Relaxed surfaces of Rh3Sb2 (P-6m2)

Miller indices refer to the conventional cell with roughly a = 7.5 Å, c = 4.0 Å. A slab's termination, or an adsorbate's site, needn't be the most stable one. Unless it was free, the lattice is the bulk crystal's, which may come from another functional.

A (10-11) slab (48 Rh and 32 Sb atoms), relaxed in r2SCAN with the first 30 atoms held:
80
Lattice="8.5261 0 0 1.7327 13.6212 0 0 0 27.4045" pbc="T T F"
Sb 6.862 3.422 11.839
Sb 2.599 3.604 11.792
Sb 1.046 6.718 11.792
Sb 3.465 10.233 11.839
Sb 7.728 10.415 11.792
Sb 6.175 13.529 11.792
Rh 6.862 0.831 12.514
Rh 4.792 4.981 12.514
Rh 3.465 7.642 12.514
Rh 9.922 11.792 12.514
Rh 0.534 2.851 13.065
Rh 7.728 5.522 13.065
Rh 5.663 9.662 13.065
Rh 4.332 12.332 13.065
Sb 0.755 0.377 13.594
Sb 5.885 7.187 13.594
Rh 2.139 5.319 13.811
Rh 7.268 12.129 13.811
Rh 6.397 3.19 14.367
Rh 3 10.001 14.367
Sb 6.175 0.772 15.112
Sb 4.332 4.469 15.112
Sb 2.779 7.582 15.112
Sb 9.461 11.279 15.112
Sb 8.595 4.287 15.159
Sb 5.198 11.097 15.159
Rh 8.595 1.695 15.834
Rh 6.525 5.846 15.834
Rh 5.198 8.506 15.834
Rh 3.128 12.656 15.834
Rh 7.273 3.629 7.435
Rh 3.876 10.439 7.435
Rh 2.91 1.452 7.906
Rh 8.04 8.263 7.906
Sb 5.103 2.546 8.381
Sb 1.707 9.356 8.381
Sb 0.923 2.843 8.474
Sb 7.955 5.839 8.475
Sb 6.053 9.654 8.474
Sb 4.558 12.65 8.475
Rh 5.117 0.004 9.321
Rh 3.081 4.086 9.321
Rh 1.72 6.814 9.321
Rh 8.211 10.896 9.321
Rh 7.329 1.998 9.72
Rh 6.005 4.653 9.721
Rh 3.932 8.808 9.72
Rh 2.608 11.463 9.721
Sb 4.132 6.314 10.246
Sb 9.262 13.124 10.246
Rh 8.91 4.444 10.534
Rh 5.513 11.255 10.534
Rh 4.673 2.331 11
Rh 1.276 9.141 11
Rh 2.289 3.755 16.397
Rh 0.979 6.381 16.398
Rh 7.418 10.565 16.397
Rh 6.109 13.192 16.398
Sb 2.516 1.256 16.772
Sb 7.645 8.066 16.772
Rh 3.876 6.185 17.146
Rh 9.005 12.996 17.146
Rh 8.107 4.043 17.71
Rh 4.71 10.854 17.71
Rh 5.415 1.281 18.311
Rh 4.286 3.549 18.305
Rh 2.018 8.092 18.311
Rh 9.416 10.36 18.305
Sb 7.947 1.566 18.493
Sb 6.032 5.406 18.494
Sb 4.551 8.377 18.493
Sb 2.635 12.216 18.494
Sb 1.87 5.183 18.634
Sb 6.999 11.994 18.634
Rh 1.764 2.521 18.914
Rh 8.205 6.703 18.913
Rh 6.894 9.332 18.914
Rh 4.808 13.514 18.913
Sb 3.903 1.948 20.309
Sb 9.033 8.759 20.309

A (20-21) slab (30 Rh and 20 Sb atoms), relaxed in r2SCAN with the first 15 atoms held:
50
Lattice="7.6106 0 0 3.8053 10.1259 0 0 0 25.7409" pbc="T T F"
Sb 2.066 2.235 10.851
Sb 5.545 2.235 10.851
Sb 3.805 7.114 11.066
Rh 7.611 6.116 12.231
Sb 7.611 8.696 12.174
Rh 3.805 3.231 12.643
Rh 2.313 0.59 12.771
Rh 5.297 0.59 12.771
Rh 5.292 7.824 13.19
Rh 9.93 7.824 13.19
Sb 2.066 5.153 13.353
Sb 5.545 5.153 13.353
Sb 3.805 10.032 13.567
Sb 3.805 1.488 14.675
Rh 7.611 9.033 14.732
Sb 7.611 2.843 7.159
Rh 6.147 4.873 7.809
Rh 9.074 4.873 7.809
Rh 7.611 7.556 7.807
Sb 5.933 9.512 8.245
Sb 9.288 9.512 8.245
Rh 2.22 1.989 8.308
Rh 5.391 1.989 8.308
Sb 3.805 4.108 8.518
Rh 7.611 3.208 9.743
Sb 7.611 5.801 9.684
Rh 3.805 9.692 9.719
Rh 3.805 0.312 10.169
Rh 6.091 7.856 10.258
Rh 9.131 7.856 10.258
Rh 2.316 4.892 10.673
Rh 5.295 4.892 10.673
Rh 3.805 6.098 15.164
Rh 2.368 3.542 15.283
Rh 5.243 3.542 15.283
Rh 1.509 0.622 15.664
Rh 6.102 0.622 15.664
Sb 5.556 8.035 15.847
Sb 9.665 8.035 15.847
Sb 7.611 2.812 15.9
Rh 3.805 1.828 17.257
Sb 3.805 4.473 17.35
Rh 3.805 9.027 17.514
Rh 5.266 6.527 17.83
Rh 9.955 6.527 17.83
Rh 1.449 3.503 17.942
Rh 6.162 3.503 17.942
Sb 1.61 0.906 18.301
Sb 6.001 0.906 18.301
Sb 7.611 5.614 18.419
